Relaxed point defects in TiSc3C2 (Pmma)

Each is one defect in a periodic cell, named by the atoms that it adds and removes. Nearby atoms may have rearranged, and its site needn't be the most stable one. Unless it was free, the lattice is the bulk crystal's, which may come from another functional.

O in place of one C atom (C31OSc48Ti16), relaxed in r2SCAN:
96
Lattice="6.5332 -6.5438 0 0 -13.0876 0 13.0664 -13.0876 -18.5147" pbc="T T T"
Ti 14.696 -27.58 -18.472
C 16.33 -26.169 -18.5
Ti 14.694 -24.742 -18.471
Ti 14.694 -21.061 -18.471
C 13.061 -19.634 -18.502
C 16.329 -19.635 -18.5
Ti 14.697 -18.222 -18.472
C 13.061 -13.082 -18.502
C 14.702 -27.716 -16.382
Ti 13.215 -26.162 -16.431
Ti 16.168 -26.16 -16.429
C 14.673 -24.606 -16.359
Sc 13.158 -22.902 -16.421
Sc 16.229 -22.902 -16.385
C 14.673 -21.197 -16.359
Ti 13.214 -19.641 -16.432
Ti 16.168 -19.643 -16.43
C 14.702 -18.087 -16.381
Sc 13.163 -16.358 -16.38
Sc 16.243 -16.358 -16.394
C 16.396 -29.446 -14.091
Sc 14.705 -24.472 -14.139
O 13.067 -22.902 -14.057
C 16.288 -22.902 -14.057
Sc 14.706 -21.333 -14.139
Sc 14.708 -17.926 -14.141
C 13.066 -16.358 -14.073
Sc 14.708 -14.79 -14.141
Sc 11.43 -24.473 -14.008
Sc 11.43 -21.331 -14.008
Sc 11.43 -17.923 -14
Sc 11.43 -14.794 -14
Sc 9.894 -22.902 -11.795
Sc 12.992 -22.902 -11.769
Sc 9.885 -16.358 -11.777
Sc 12.987 -16.358 -11.791
C 11.471 -24.526 -11.731
C 11.471 -21.277 -11.731
C 11.437 -18.004 -11.688
C 11.437 -14.712 -11.689
Sc 9.892 -19.633 -11.573
Sc 13.004 -19.625 -11.566
Sc 9.892 -13.084 -11.572
Sc 13.004 -13.092 -11.566
Sc 11.445 -21.193 -9.381
Sc 11.44 -18.074 -9.38
Sc 11.44 -14.642 -9.38
Sc 11.445 -11.523 -9.381
C 13.074 -26.168 -9.272
C 9.809 -19.639 -9.28
C 13.074 -19.636 -9.273
C 9.81 -13.078 -9.28
Sc 8.173 -21.191 -9.151
Sc 8.175 -18.07 -9.15
Sc 8.175 -14.646 -9.15
Sc 8.173 -11.525 -9.152
Sc 6.62 -19.629 -6.966
Sc 9.726 -19.632 -6.968
Sc 6.62 -13.087 -6.966
Sc 9.726 -13.084 -6.968
C 8.172 -21.26 -6.846
C 8.174 -17.999 -6.848
C 8.174 -14.716 -6.848
C 8.172 -11.456 -6.846
Sc 6.623 -16.358 -6.727
Sc 9.722 -16.358 -6.727
Sc 6.623 -9.814 -6.727
Sc 9.721 -9.814 -6.725
Sc 8.17 -17.922 -4.515
Sc 8.17 -14.794 -4.515
Sc 8.169 -11.379 -4.514
Sc 8.169 -8.25 -4.514
Sc 4.902 -17.923 -4.365
C 6.54 -16.358 -4.438
Sc 4.902 -14.793 -4.365
Sc 4.903 -11.379 -4.366
C 3.264 -9.814 -4.438
C 6.541 -9.814 -4.439
Sc 4.902 -8.249 -4.365
C 3.264 -3.27 -4.437
Sc 3.358 -16.358 -2.122
Sc 6.44 -16.358 -2.121
C 4.898 -14.632 -2.109
Ti 3.417 -13.085 -2.051
Ti 6.377 -13.087 -2.053
C 4.9 -11.54 -2.111
Sc 3.36 -9.814 -2.125
Sc 6.441 -9.814 -2.123
C 4.9 -8.089 -2.111
Ti 3.417 -6.543 -2.052
Ti 6.377 -6.54 -2.052
C 4.899 -4.996 -2.109
Ti 4.897 -14.508 -0.018
Ti 4.895 -11.666 -0.016
Ti 4.895 -7.962 -0.017
Ti 4.895 -5.12 -0.018
